Relaxed surfaces of SrAg4Ga2 (I4/mmm)

Miller indices refer to the conventional cell with roughly a = 7.1 Å, c = 5.5 Å. A slab's termination, or an adsorbate's site, needn't be the most stable one. Unless it was free, the lattice is the bulk crystal's, which may come from another functional.

A (211) slab (24 Ag, 12 Ga and 6 Sr atoms), relaxed in r2SCAN+rVV10:
42
Lattice="5.6757 0 0 1.8118 8.7043 0 0 0 30.6903" pbc="T T F"
Ag 4.493 0.331 7.796
Sr 3.197 3.72 7.924
Ga 4.911 6.763 7.911
Ag 2.263 6.846 8.446
Ga 2.079 0.358 8.654
Ag 6.053 2.3 8.731
Ag 5.996 5.016 9.413
Ag 4.557 7.283 10.672
Ga 1.701 2.998 10.832
Sr 5.445 0.078 10.98
Ag 4.392 3.2 10.964
Ag 2.636 5.469 11.045
Ag 2.615 1.039 12.219
Ga 5.925 5.256 12.164
Ag 6.078 2.65 13.181
Ga 4.712 7.257 13.375
Ag 1.912 7.003 13.58
Sr 3.117 3.971 13.872
Ag 4.419 0.761 14.278
Ga 1.548 0.486 14.738
Ag 5.824 5.105 14.866
Ag 3.476 6.581 15.824
Ga 5.939 2.496 15.952
Ag 3.068 2.221 16.412
Sr 6.182 7.716 16.818
Ag 1.712 4.683 17.11
Ga 4.587 4.429 17.315
Ag 1.409 0.332 17.509
Ag 4.872 1.943 18.471
Ga 3.374 6.431 18.526
Ag 6.663 6.218 19.645
Sr 2.043 2.904 19.71
Ag 4.907 8.487 19.727
Ga 1.923 8.689 19.859
Ag 4.743 4.403 20.019
Ag 3.303 6.67 21.278
Ag 1.435 0.682 21.959
Ga 5.408 2.624 22.037
Ag 1.36 4.841 22.244
Ga 4.388 4.923 22.779
Sr 6.103 7.967 22.766
Ag 2.994 2.651 22.894

A (411) slab (28 Ag, 14 Ga and 7 Sr atoms), relaxed in r2SCAN+rVV10 with the first 17 atoms held:
49
Lattice="8.8908 0 0 2.1322 9.2816 0 0 0 26.6829" pbc="T T F"
Ga 8.069 0.349 11.372
Ag 7.184 3.075 11.741
Ag 9.441 4.919 11.818
Ga 8.556 7.646 12.188
Ag 2.738 3.369 12.455
Sr 3.289 6.653 12.596
Ag 1.707 0.656 12.736
Ga 6.912 5.661 13.004
Ag 6.152 0.949 13.45
Ag 6.027 8.387 13.373
Ga 5.268 3.676 13.82
Ag 10.473 8.68 14.087
Sr 8.891 2.683 14.227
Ag 9.441 5.967 14.368
Ga 3.623 1.691 14.635
Ag 2.738 4.417 15.005
Ag 4.996 6.261 15.082
Sr 2.139 9.012 7.645
Ag 5.155 0.937 7.781
Ga 5.636 8.356 8.421
Ag 4.858 3.573 8.543
Ag 2.503 1.797 8.585
Sr 7.761 5.2 8.963
Ga 4.281 6.266 9.011
Ag 7.244 1.986 9.201
Ag 8.426 8.349 9.506
Ga 2.575 4.248 9.837
Ag 1.72 6.727 9.818
Ag 3.715 8.864 10.256
Ga 0.764 2.396 10.542
Sr 4.471 1.293 10.913
Ag 6.127 7.261 10.873
Ag 5.047 4.628 11.132
Ga 4.114 9.034 15.372
Ag 7.158 4.726 15.654
Ag 6.079 2.1 15.927
Sr 7.762 8.037 15.912
Ga 2.513 6.951 16.173
Ag 8.624 0.398 16.742
Ag 1.555 2.542 16.954
Ga 9.644 5.058 16.996
Ag 3.787 0.945 17.236
Ag 4.91 7.515 17.562
Ga 7.896 3.088 17.781
Sr 4.428 4.198 17.824
Ag 7.308 5.766 18.237
Ag 9.736 7.484 18.22
Ga 6.556 1.006 18.334
Ag 7.12 8.384 18.984

A (110) slab (12 Ag, 6 Ga and 3 Sr atoms), relaxed in r2SCAN+rVV10 with the first 7 atoms held:
21
Lattice="5.4074 0 0 2.7037 4.9903 0 0 0 28.4219" pbc="T T F"
Sr 2.704 0 12.69
Ag 5.407 1.949 12.69
Ag 2.704 3.041 12.69
Ag 0 0 14.64
Ga 1.352 2.495 15.186
Ga 4.056 2.495 15.186
Ag 2.704 0 15.732
Sr 0 0 7.249
Ag 2.704 2.009 7.832
Ag 5.407 2.981 7.832
Ag 2.704 0 9.651
Ga 1.352 2.495 10.293
Ga 4.056 2.495 10.293
Ag 0 0 10.59
Ag 2.704 1.913 17.681
Ag 5.407 3.077 17.681
Sr 0 0 17.778
Ag 2.704 0 19.921
Ga 1.352 2.495 20.067
Ga 4.056 2.495 20.067
Ag 0 0 20.772

A (213) slab (28 Ag, 14 Ga and 7 Sr atoms), relaxed in r2SCAN+rVV10 with the first 17 atoms held:
49
Lattice="5.6757 0 0 1.288 15.1586 0 0 0 25.7451" pbc="T T F"
Ag 3.962 14.931 11.173
Sr 5.676 9.857 11.307
Ag 1.714 4.783 11.442
Ga 2.838 12.321 11.699
Ag 5.676 12.861 11.784
Ag 4.388 1.552 12.396
Ga 1.55 2.091 12.481
Ag 2.674 9.63 12.738
Sr 4.388 4.556 12.873
Ag 1.714 14.64 13.007
Ga 1.55 7.02 13.264
Ag 4.388 7.559 13.349
Ag 4.388 11.409 13.961
Ga 1.55 11.949 14.046
Ag 1.386 4.329 14.303
Sr 4.388 14.413 14.438
Ag 6.102 9.339 14.572
Sr 1.266 4.891 7.911
Ga 4.243 3.063 8.023
Ag 3.301 14.088 8.129
Ag 5.511 10.068 8.22
Ag 1.96 1.645 8.304
Ga 4.405 7.644 8.525
Ag 1.502 7.924 8.713
Sr 4.934 0.002 9.114
Ag 1.486 12.116 9.348
Ga 4.425 12.208 9.37
Ag 3.982 5.223 9.581
Ag 3.05 9.901 9.719
Ag 5.825 2.846 10.241
Ga 3.059 2.721 10.368
Ag 5.764 6.846 10.908
Ga 2.961 7.408 10.971
Ga 5.814 1.703 14.774
Ag 3.012 2.265 14.837
Ga 5.717 6.39 15.377
Ag 2.95 6.265 15.504
Ag 1.338 14.369 16.026
Ag 4.793 3.889 16.164
Ga 5.638 12.062 16.375
Ag 2.902 12.154 16.397
Sr 3.842 9.11 16.631
Ag 1.597 1.187 17.032
Ga 4.37 1.468 17.221
Ag 1.14 7.467 17.441
Ag 4.553 14.202 17.525
Ag 1.086 10.183 17.616
Ga 4.533 6.049 17.723
Sr 1.834 4.221 17.834

A (312) slab (28 Ag, 14 Ga and 7 Sr atoms), relaxed in r2SCAN+rVV10:
49
Lattice="5.6757 0 0 0.5239 13.7853 0 0 0 27.8246" pbc="T T F"
Ag 4.693 2.382 7.952
Ag 1.361 3.651 8.341
Sr 4.162 5.5 8.324
Ga 5.845 8.405 8.843
Ga 2.633 1.355 8.964
Ag 3.027 8.46 9.105
Ag 1.281 6.172 9.703
Ag 1.365 10.645 9.721
Ag 3.31 12.559 9.805
Sr 5.585 0.148 10.131
Ga 4.585 10.265 10.492
Ag 4.47 3.148 10.794
Ga 1.766 3.225 10.803
Ag 4.776 7.478 11.191
Ag 2.713 0.888 11.71
Ag 3.039 5.451 11.74
Ga 0.263 5.073 12.106
Sr 1.837 8.665 12.093
Ga 3.507 11.919 12.381
Ag 0.669 11.725 12.454
Ag 0.4 2.228 12.893
Ag 4.581 9.584 13.225
Ag 4.489 0.166 13.664
Ga 4.597 6.741 13.838
Sr 3.1 3.28 13.912
Ga 2.127 13.603 13.986
Ag 1.711 6.393 14.16
Ag 2.143 10.76 14.6
Ag 5.799 4.331 14.932
Ga 3.216 8.426 15.444
Ag 0.379 8.619 15.371
Ga 0.261 1.487 15.719
Sr 4.886 11.68 15.731
Ag 3.161 1.108 16.085
Ag 3.487 5.671 16.115
Ag 1.948 12.866 16.633
Ga 4.433 3.334 17.021
Ag 1.73 3.411 17.031
Ga 2.139 10.079 17.332
Sr 0.615 6.411 17.694
Ag 3.413 7.785 18.02
Ag 4.919 0.387 18.122
Ag 5.359 9.699 18.104
Ag 3.697 11.884 18.719
Ga 3.567 5.204 18.861
Ga 0.878 11.94 18.981
Sr 2.037 1.059 19.501
Ag 4.839 2.908 19.484
Ag 1.506 4.178 19.873

A (112) slab (20 Ag, 10 Ga and 5 Sr atoms), relaxed in r2SCAN+rVV10:
35
Lattice="5.6757 0 0 0 9.9807 0 0 0 26.766" pbc="T T F"
Ag 5.175 0 7.931
Sr 1.147 4.99 8.335
Ga 4.237 2.5 8.61
Ga 4.237 7.481 8.61
Ag 1.312 1.936 8.743
Ag 1.312 8.044 8.743
Ag 2.997 0 9.613
Ag 3.917 4.99 9.9
Ga 2.907 2.515 10.989
Ag 0 3.101 11.022
Ag 0 6.879 11.022
Ga 2.907 7.465 10.989
Sr 5.672 0 11.065
Ag 1.775 4.99 11.863
Ag 2.667 0 12.483
Ag 4.388 1.964 13.383
Ga 1.55 2.518 13.383
Sr 4.388 4.99 13.383
Ga 1.55 7.462 13.383
Ag 4.388 8.016 13.383
Ag 0.433 0 14.283
Ag 1.325 4.99 14.903
Sr 3.104 0 15.701
Ag 3.099 3.101 15.744
Ag 3.099 6.879 15.744
Ga 0.193 2.515 15.777
Ga 0.193 7.465 15.777
Ag 4.858 4.99 16.866
Ag 0.103 0 17.153
Ag 1.788 1.936 18.023
Ag 1.788 8.044 18.023
Ga 4.538 2.5 18.156
Ga 4.538 7.481 18.156
Sr 1.953 4.99 18.431
Ag 3.601 0 18.835

A (431) slab (32 Ag, 16 Ga and 8 Sr atoms), relaxed in r2SCAN+rVV10 with the first 22 atoms held:
56
Lattice="5.6757 0 0 -3.34 17.3728 0 0 0 25.7923" pbc="T T F"
Sr -0.764 12.819 10.848
Ag 4.388 2.837 11.029
Ga 0.262 5.271 11.189
Ag 1.91 14.206 11.264
Ag -0.338 15.985 11.797
Ga -1.026 7.548 11.872
Ag 0.524 9.982 12.032
Sr 0 0 12.213
Ag 1.812 7.391 12.395
Ag 2.674 1.388 12.629
Ga 3.362 9.825 12.555
Ag 0.426 3.166 13.163
Ga 2.074 12.102 13.238
Ag -2.052 14.536 13.397
Sr 3.1 4.554 13.579
Ag -0.764 11.945 13.761
Ga 0.786 14.379 13.92
Ag 0.098 5.942 13.995
Ag 3.526 7.721 14.529
Ga -0.502 16.656 14.603
Ag 4.388 1.717 14.763
Sr 0.524 9.108 14.945
Sr 4.145 3.804 7.848
Ag -0.805 13.751 7.949
Ga -2.166 11.326 8.024
Ag 0.613 11.34 8.219
Ag 1.383 2.307 8.28
Ag 1.229 5.048 8.61
Ga 2.146 13.524 8.607
Sr 1.951 8.337 8.902
Ag 5.124 0.634 9.118
Ag -0.779 6.872 9.2
Ga 0.659 15.625 9.25
Ag -2.136 15.787 9.406
Ag -1.027 9.632 9.789
Ga 2.656 0.629 9.917
Ag 2.284 11.333 10.502
Ag 3.065 5.455 10.637
Ga 1.633 3.042 10.77
Ga 1.467 1.512 15.023
Ag 2.37 16.472 15.155
Ag 3.151 10.593 15.29
Ga 0.444 3.925 15.875
Ag 0.787 12.295 16.003
Ag 1.896 6.14 16.386
Ga -0.899 6.302 16.543
Ag 0.539 15.055 16.593
Ag 3.651 3.92 16.674
Sr -2.192 13.589 16.89
Ga 3.29 8.403 17.185
Ag -1.469 16.879 17.182
Ag 1.717 2.247 17.512
Ag -0.853 10.587 17.573
Ag 0.565 8.175 17.844
Ga 1.926 10.601 17.768
Sr 4.63 0.75 17.944

A (312) slab (56 Ag, 28 Ga and 14 Sr atoms), relaxed in r2SCAN+rVV10 with the first 36 atoms held:
98
Lattice="11.3514 0 0 0.5239 13.7853 0 0 0 27.448" pbc="T T F"
Ag 1.812 6.331 11.519
Ag 7.488 6.331 11.519
Ag 2.238 10.813 11.815
Ag 7.913 10.813 11.815
Ag 5.774 4.279 12.191
Ag 11.449 4.279 12.191
Ag 0.524 8.761 12.487
Ag 6.2 8.761 12.487
Ga 0.262 1.473 12.863
Ga 5.938 1.473 12.863
Ga 3.362 8.366 12.863
Ga 9.037 8.366 12.863
Sr 4.912 11.812 12.863
Sr 10.587 11.812 12.863
Ag 3.1 1.078 13.24
Ag 8.775 1.078 13.24
Ag 3.526 5.56 13.536
Ag 9.201 5.56 13.536
Ag 1.91 12.811 13.912
Ag 7.586 12.811 13.912
Ag 1.812 3.508 14.208
Ag 7.488 3.508 14.208
Ga 4.65 3.113 14.585
Ga 10.325 3.113 14.585
Sr 0.524 6.559 14.585
Sr 6.2 6.559 14.585
Ga 2.074 10.005 14.585
Ga 7.749 10.005 14.585
Ag 4.912 9.61 14.961
Ag 10.587 9.61 14.961
Ag 4.814 0.307 15.257
Ag 10.489 0.307 15.257
Ag 3.198 7.558 15.633
Ag 8.874 7.558 15.633
Ag 3.624 12.041 15.929
Ag 9.299 12.041 15.929
Sr 11.799 13.681 7.668
Ga 1.237 2.946 7.762
Ga 7.17 3.098 7.898
Ag 9.803 2.697 8.078
Ag 4.164 3.588 8.1
Ag 1.87 5.472 8.33
Ag 7.923 0.639 8.729
Ag 2.766 1.091 8.755
Ag 8.596 5.252 8.845
Ag 10.623 7.101 8.825
Ag 4.212 6.589 8.918
Sr 1.843 8.857 9.043
Sr 7.302 8.48 9.152
Ga 9.088 11.732 9.386
Ga 3.436 11.892 9.423
Ga 11.155 4.551 9.455
Ga 6.106 4.926 9.525
Ag 6.236 11.71 9.717
Ag 11.788 11.616 9.904
Ag 5.902 2.219 10.069
Ag 0.369 2.015 10.258
Ag 10.113 9.406 10.393
Ag 4.503 9.567 10.435
Ag 9.813 0.141 10.69
Ag 4.335 0.165 10.768
Sr 3.03 3.461 10.987
Sr 8.695 3.206 11.141
Ga 2.141 13.545 11.155
Ga 7.694 13.521 11.206
Ga 10.391 6.608 11.341
Ga 4.806 6.727 11.363
Ga 0.629 11.644 16.085
Ga 6.395 11.764 16.107
Ga 9.093 4.85 16.242
Sr 7.568 1.38 16.307
Ga 3.294 4.826 16.293
Sr 1.881 1.125 16.461
Ag 0.577 4.421 16.68
Ag 6.45 4.445 16.758
Ag 0.932 8.804 17.013
Ag 6.674 8.965 17.055
Ag 4.542 2.57 17.19
Ag 10.361 2.367 17.378
Ag 4.999 6.755 17.544
Ag 10.55 6.661 17.731
Ga 10.681 13.445 17.923
Ga 5.108 0.034 17.993
Ga 1.999 6.479 18.025
Ga 7.699 6.639 18.062
Sr 9.485 9.891 18.296
Sr 3.593 9.514 18.405
Ag 1.224 11.782 18.53
Ag 6.164 11.27 18.623
Ag 8.191 13.119 18.603
Ag 2.146 3.495 18.693
Ag 8.34 3.947 18.719
Ag 3.565 12.899 19.118
Ag 0.747 0.998 19.348
Ag 6.46 1.889 19.37
Ga 9.093 1.488 19.55
Ga 3.675 1.64 19.686
Sr 4.988 4.69 19.78
